Relaxed structures: Au5Sn with Pd on 10 of 20 Au sites and In on 2 of 4 Sn sites

The cell and atoms relaxed within their starting symmetry. The learned potential PET-MAD chose the sites of any additives.

The crystal (Au10In2Pd10Sn2), relaxed in r2SCAN:
24
Lattice="7.3609 0.0465 -0.1405 0.757 7.3548 -0.1479 3.2029 2.9134 7.353" pbc="T T T"
In 7.686 3.722 -0.195
In 4.549 7.376 -0.193
Pd 6.284 1.277 -0.133
Au 2.96 4.913 -0.145
Pd 6.652 6.038 1.045
Pd 2.57 2.321 1.118
Au 5.145 3.58 1.08
Au 1.847 7.252 1.07
Au 7.316 2.259 2.329
Au 4.027 5.926 2.323
Pd 5.519 8.336 2.258
Pd 1.456 4.619 2.384
Sn 3.619 3.24 3.535
Pd 6.186 4.565 3.539
Sn 7.72 6.976 3.454
Pd 2.878 8.223 3.529
Au 5.065 6.903 4.737
Pd 5.81 1.983 4.839
Au 8.374 3.219 4.753
Pd 2.534 5.613 4.8
Pd 8.728 7.965 5.896
Au 4.69 4.273 6.035
Au 7.309 5.516 5.99
Au 3.917 9.164 6.015
